Relaxed crystal structures

Cd5Se4S (P3m1), relaxed in HSE06+D3:
{"group": "P3m1", "cell": {"a": 4.246, "c": 34.683}, "sites": [["Cd", "1a", 0, 0, 0], ["Cd", "1a", 0, 0, 0.1953], ["Cd", "1a", 0, 0, 0.3904], ["Cd", "1a", 0, 0, 0.5934], ["Cd", "1a", 0, 0, 0.7966], ["Cd", "1b", "1/3", "2/3", 0.0935], ["Cd", "1b", "1/3", "2/3", 0.2888], ["Cd", "1b", "1/3", "2/3", 0.4919], ["Cd", "1b", "1/3", "2/3", 0.695], ["Cd", "1b", "1/3", "2/3", 0.8982], ["Se", "1a", 0, 0, 0.1196], ["Se", "1a", 0, 0, 0.3148], ["Se", "1a", 0, 0, 0.5179], ["Se", "1a", 0, 0, 0.721], ["Se", "1a", 0, 0, 0.9242], ["Se", "1b", "1/3", "2/3", 0.4163], ["Se", "1b", "1/3", "2/3", 0.6194], ["Se", "1b", "1/3", "2/3", 0.8226], ["S", "1b", "1/3", "2/3", 0.0209], ["S", "1b", "1/3", "2/3", 0.2162]]}

Cd2SCl2 (P-3m1), relaxed in HSE06+D3:
{"group": "P-3m1", "cell": {"a": 3.817, "c": 8.842}, "sites": [["S", "1a", 0, 0, 0], ["Cd", "2d", "1/3", "2/3", 0.1756], ["Cl", "2d", "2/3", "1/3", 0.3376]]}

Cd2OF2 (P-3m1), relaxed in HSE06+D3:
{"group": "P-3m1", "cell": {"a": 3.492, "c": 6.153}, "sites": [["O", "1a", 0, 0, 0], ["Cd", "2d", "1/3", "2/3", 0.2059], ["F", "2d", "2/3", "1/3", 0.3615]]}

Cd3(OH)2Cl4 (R-3m), relaxed in HSE06+D3:
{"group": "R-3m", "cell": {"a": 3.701, "c": 49.937}, "sites": [["Cd", "3a", 0, 0, 0], ["Cd", "6c", 0, 0, 0.7741], ["Cl", "6c", 0, 0, 0.6966], ["Cl", "6c", 0, 0, 0.1371], ["O", "6c", 0, 0, 0.4205], ["H", "6c", 0, 0, 0.4013]]}

Cd3(OH)2Cl4 (P3m1), relaxed in HSE06+D3:
{"group": "P3m1", "cell": {"a": 3.7, "c": 16.132}, "sites": [["Cd", "1a", 0, 0, 0], ["Cl", "1c", "2/3", "1/3", 0.0992], ["H", "1b", "1/3", "2/3", 0.209], ["O", "1b", "1/3", "2/3", 0.2685], ["Cd", "1c", "2/3", "1/3", 0.3228], ["Cl", "1a", 0, 0, 0.4213], ["H", "1b", "1/3", "2/3", 0.5316], ["O", "1b", "1/3", "2/3", 0.5911], ["Cd", "1a", 0, 0, 0.6455], ["Cl", "1c", "2/3", "1/3", 0.7438], ["Cl", "1b", "1/3", "2/3", 0.9137]]}

Cd3(OH)2Br2Cl2 (R-3m), relaxed in HSE06+D3:
{"group": "R-3m", "cell": {"a": 3.746, "c": 51.031}, "sites": [["Cd", "3a", 0, 0, 0], ["Cd", "6c", 0, 0, 0.776], ["Br", "6c", 0, 0, 0.6994], ["Cl", "6c", 0, 0, 0.1378], ["O", "6c", 0, 0, 0.4232], ["H", "6c", 0, 0, 0.4044]]}

Cd3(OH)BrCl4 (R-3m), relaxed in HSE06+D3:
{"group": "R-3m", "cell": {"a": 3.786, "c": 102.838}, "sites": [["Cd", "3a", 0, 0, 0], ["Cd", "6c", 0, 0, 0.7205], ["Cd", "6c", 0, 0, 0.1102], ["Cd", "3b", 0, 0, 0.5], ["Br", "6c", 0, 0, 0.6827], ["Cl", "6c", 0, 0, 0.0678], ["Cl", "6c", 0, 0, 0.7628], ["Cl", "6c", 0, 0, 0.4576], ["Cl", "6c", 0, 0, 0.1526], ["O", "6c", 0, 0, 0.3777], ["H", "6c", 0, 0, 0.3683]]}

Cd5Mn(OH)2Cl10 (R-3m), relaxed in HSE06+D3:
{"group": "R-3m", "cell": {"a": 3.738, "c": 101.792}, "sites": [["Mn", "3a", 0, 0, 0], ["Cd", "6c", 0, 0, 0.7178], ["Cd", "6c", 0, 0, 0.1089], ["Cd", "3b", 0, 0, 0.5], ["Cl", "6c", 0, 0, 0.68], ["Cl", "6c", 0, 0, 0.0655], ["Cl", "6c", 0, 0, 0.7611], ["Cl", "6c", 0, 0, 0.4567], ["Cl", "6c", 0, 0, 0.1522], ["O", "6c", 0, 0, 0.3747], ["H", "6c", 0, 0, 0.3653]]}

Cd4(OH)BrCl4F2 (R-3m), relaxed in HSE06+D3:
{"group": "R-3m", "cell": {"a": 3.794, "c": 121.12}, "sites": [["Cd", "3a", 0, 0, 0], ["Cd", "6c", 0, 0, 0.3785], ["Cd", "6c", 0, 0, 0.0713], ["Cd", "6c", 0, 0, 0.7854], ["Cd", "3b", 0, 0, 0.5], ["Br", "6c", 0, 0, 0.3469], ["H", "6c", 0, 0, 0.6963], ["O", "6c", 0, 0, 0.7042], ["F", "6c", 0, 0, 0.052], ["F", "6c", 0, 0, 0.3976], ["Cl", "6c", 0, 0, 0.7495], ["Cl", "6c", 0, 0, 0.1069], ["Cl", "6c", 0, 0, 0.464], ["Cl", "6c", 0, 0, 0.8214]]}

Cd4(OH)ICl2F4 (R-3m), relaxed in HSE06+D3:
{"group": "R-3m", "cell": {"a": 3.833, "c": 106.348}, "sites": [["Cd", "3a", 0, 0, 0], ["Cd", "6c", 0, 0, 0.3885], ["Cd", "6c", 0, 0, 0.1085], ["Cd", "6c", 0, 0, 0.8044], ["Cd", "3b", 0, 0, 0.5], ["I", "6c", 0, 0, 0.3511], ["H", "6c", 0, 0, 0.7038], ["O", "6c", 0, 0, 0.7128], ["Cl", "6c", 0, 0, 0.0683], ["Cl", "6c", 0, 0, 0.429], ["F", "6c", 0, 0, 0.7829], ["F", "6c", 0, 0, 0.1304], ["F", "6c", 0, 0, 0.4783], ["F", "6c", 0, 0, 0.8262]]}

Cd9(OH)2I2Cl4F10 (P-3m1), relaxed in HSE06+D3:
{"group": "P-3m1", "cell": {"a": 3.84, "c": 38.456}, "sites": [["Cd", "2d", "2/3", "1/3", 0.0407], ["Cd", "2c", 0, 0, 0.1923], ["Cd", "2d", "2/3", "1/3", 0.3397], ["Cd", "2d", "1/3", "2/3", 0.4203], ["Cd", "1b", 0, 0, 0.5], ["I", "2c", 0, 0, 0.0888], ["H", "2d", "1/3", "2/3", 0.1424], ["O", "2d", "1/3", "2/3", 0.1674], ["Cl", "2d", "2/3", "1/3", 0.2286], ["Cl", "2c", 0, 0, 0.3041], ["F", "2d", "1/3", "2/3", 0.0186], ["F", "2d", "1/3", "2/3", 0.3609], ["F", "2d", "2/3", "1/3", 0.4], ["F", "2c", 0, 0, 0.44], ["F", "2d", "1/3", "2/3", 0.4803]]}

PbCd7Cl12F6 (P312), relaxed in r2SCAN:
{"group": "P312", "cell": {"a": 6.665, "c": 15.278}, "sites": [["Cd", "6l", 0.3337, 0.0002, 0.1026], ["Cd", "1d", "1/3", "2/3", 0.5], ["Pb", "1b", 0, 0, 0.5], ["F", "6l", 0.6663, -0.0001, 0.0481], ["Cl", "2g", 0, 0, 0.1931], ["Cl", "2h", "1/3", "2/3", 0.194], ["Cl", "2i", "2/3", "1/3", 0.1941], ["Cl", "6l", 0.3052, 0.9821, 0.4041]]}

PbCd7Cl12F6 (P312), relaxed in HSE06+D3:
{"group": "P312", "cell": {"a": 6.427, "c": 15.914}, "sites": [["Cd", "6l", 0.3369, 0.0019, 0.1863], ["Cd", "1d", "1/3", "2/3", 0.5], ["Pb", "1b", 0, 0, 0.5], ["Cl", "6l", 0.6656, -0.0015, 0.0928], ["Cl", "2g", 0, 0, 0.2762], ["Cl", "2h", "1/3", "2/3", 0.281], ["Cl", "2i", "2/3", "1/3", 0.2811], ["F", "6l", 0.2622, 0.9582, 0.4358]]}
